Relaxed structures: P42/mnm NiF2(100) on F-43m GaP(110)

3 cells of NiF2(100) on 2 of GaP(110), with [01-1] along [001]; the film is strained by +2.6% and −3.9% in the plane and +1.4% along its normal. The learned potential PET-MAD placed the film on the substrate, for up to three pairs of terminations. DFT then relaxed up to 6 Å on each side of the interface, with the rest of the substrate held and the rest of the film rigid, and the same atoms of each slab alone.

The interface (48 F, 20 Ga, 24 Ni and 20 P atoms), relaxed in r2SCAN+rVV10:
112
Lattice="0 5.4344 0 -7.6854 0 0 0 0 50.4" pbc="T T F"
P -3.849 1.202 6.541
P -0.006 1.202 6.541
Ga -5.77 2.338 7.141
Ga -1.927 2.338 7.141
Ga -3.843 0.001 8.591
Ga -0.001 0.001 8.591
P -5.766 4.078 8.677
P -1.924 4.078 8.677
P -3.843 1.336 10.568
P -0.001 1.336 10.568
Ga -5.763 2.704 10.605
Ga -1.92 2.704 10.605
Ga -3.843 0 12.504
Ga 0 0 12.504
P -5.764 4.076 12.504
P -1.921 4.076 12.504
P -3.843 1.359 14.425
P 0 1.359 14.425
Ga -5.764 2.717 14.425
Ga -1.921 2.717 14.425
Ga -3.843 0 16.347
Ga 0 0 16.347
P -5.764 4.076 16.347
P -1.921 4.076 16.347
P -3.843 1.359 18.268
P 0 1.359 18.268
Ga -5.764 2.717 18.268
Ga -1.921 2.717 18.268
Ga -7.672 5.383 20.145
Ga -3.861 0.009 20.204
P -5.749 4.033 20.242
P -1.943 4.064 20.221
P -7.679 1.369 21.995
Ga -1.911 2.661 22.148
P -3.86 1.334 22.179
Ga -5.787 2.72 22.26
Ga -3.786 5.096 23.838
Ga -0.105 5.356 23.76
P -1.849 3.84 24.185
P -5.878 4.112 24.188
F -0.573 1.051 25.226
F -3.332 0.321 25.641
F -5.689 1.577 25.765
Ni -6.525 3.254 26.282
Ni -1.506 5.263 26.425
Ni -4.032 1.743 26.696
F -7.39 4.891 27.252
F -2.203 1.491 27.439
F -4.812 3.401 27.36
F -7.337 2.308 27.884
F -2.253 4.178 27.901
F -4.762 0.589 28.077
Ni -6.631 0.654 28.772
Ni -1.423 2.557 28.836
Ni -4.024 4.354 28.876
F -0.715 0.862 29.691
F -3.25 2.702 29.723
F -5.847 4.496 29.719
F -5.847 1.771 30.272
F -0.697 3.603 30.304
F -3.266 5.396 30.336
Ni -4.027 1.612 31.182
Ni -6.589 3.424 31.182
Ni -1.466 5.235 31.182
F -2.236 1.429 32.087
F -4.798 3.24 32.087
F -7.36 5.052 32.087
F -4.797 0.525 32.62
F -7.358 2.336 32.62
F -2.235 4.148 32.62
Ni -6.589 0.706 33.524
Ni -1.466 2.517 33.524
Ni -4.027 4.329 33.524
F -0.695 0.888 34.429
F -3.257 2.699 34.429
F -5.819 4.511 34.429
F -5.821 1.793 34.963
F -0.697 3.604 34.963
F -3.259 5.416 34.963
Ni -4.027 1.612 35.867
Ni -6.589 3.424 35.867
Ni -1.466 5.235 35.867
F -2.236 1.429 36.772
F -4.798 3.24 36.772
F -7.36 5.052 36.772
F -4.797 0.525 37.305
F -7.358 2.336 37.305
F -2.235 4.148 37.305
Ni -6.589 0.706 38.209
Ni -1.466 2.517 38.209
Ni -4.027 4.329 38.209
F -0.706 0.875 39.082
F -3.268 2.686 39.082
F -5.83 4.498 39.082
F -5.834 1.772 39.664
F -0.71 3.584 39.664
F -3.272 5.395 39.664
Ni -4.024 1.613 40.529
Ni -6.586 3.425 40.529
Ni -1.463 5.236 40.529
F -2.2 1.474 41.382
F -4.761 3.285 41.382
F -7.323 5.097 41.382
F -4.731 0.618 42.055
F -7.292 2.429 42.055
F -2.169 4.241 42.055
Ni -6.625 0.653 42.889
Ni -1.501 2.465 42.889
Ni -4.063 4.276 42.889
F -0.575 1.056 43.827
F -3.137 2.867 43.827
F -5.699 4.679 43.827

The strained slab of P42/mnm NiF2(100) alone (48 F and 24 Ni atoms), relaxed in r2SCAN+rVV10:
72
Lattice="0 5.4344 0 -7.6854 0 0 0 0 32" pbc="T T F"
F -3.176 0.093 6.884
F -5.741 1.901 6.886
F -0.616 3.716 6.885
Ni -4.05 1.576 7.789
Ni -6.612 3.386 7.79
Ni -1.488 5.199 7.791
F -2.192 1.486 8.628
F -4.753 3.297 8.626
F -7.315 5.109 8.627
F -4.768 0.557 9.294
F -7.329 2.37 9.296
F -2.205 4.183 9.298
Ni -6.591 0.696 10.141
Ni -1.468 2.508 10.142
Ni -4.03 4.319 10.141
F -0.718 0.85 11.012
F -3.281 2.661 11.011
F -5.843 4.473 11.011
F -5.844 1.756 11.618
F -0.721 3.567 11.619
F -3.281 5.38 11.616
Ni -4.038 1.593 12.487
Ni -6.6 3.404 12.487
Ni -1.476 5.216 12.487
F -2.247 1.409 13.392
F -4.809 3.221 13.392
F -7.371 5.032 13.392
F -4.808 0.505 13.925
F -7.369 2.317 13.925
F -2.246 4.128 13.925
Ni -6.6 0.687 14.829
Ni -1.476 2.498 14.829
Ni -4.038 4.31 14.829
F -0.706 0.869 15.734
F -3.268 2.68 15.734
F -5.83 4.492 15.734
F -5.831 1.774 16.267
F -0.708 3.585 16.267
F -3.27 5.397 16.267
Ni -4.038 1.593 17.172
Ni -6.6 3.404 17.172
Ni -1.476 5.216 17.172
F -2.247 1.409 18.076
F -4.809 3.221 18.076
F -7.371 5.032 18.076
F -4.808 0.505 18.609
F -7.369 2.317 18.609
F -2.246 4.128 18.609
Ni -6.6 0.687 19.513
Ni -1.476 2.498 19.513
Ni -4.038 4.31 19.513
F -0.717 0.855 20.386
F -3.279 2.667 20.386
F -5.841 4.478 20.386
F -5.845 1.753 20.968
F -0.721 3.564 20.968
F -3.283 5.376 20.968
Ni -4.035 1.594 21.834
Ni -6.597 3.406 21.834
Ni -1.473 5.217 21.834
F -2.211 1.455 22.687
F -4.772 3.266 22.687
F -7.334 5.078 22.687
F -4.741 0.598 23.36
F -7.303 2.41 23.36
F -2.18 4.221 23.36
Ni -6.636 0.634 24.194
Ni -1.512 2.445 24.194
Ni -4.074 4.257 24.194
F -0.586 1.036 25.131
F -3.148 2.848 25.131
F -5.71 4.659 25.131
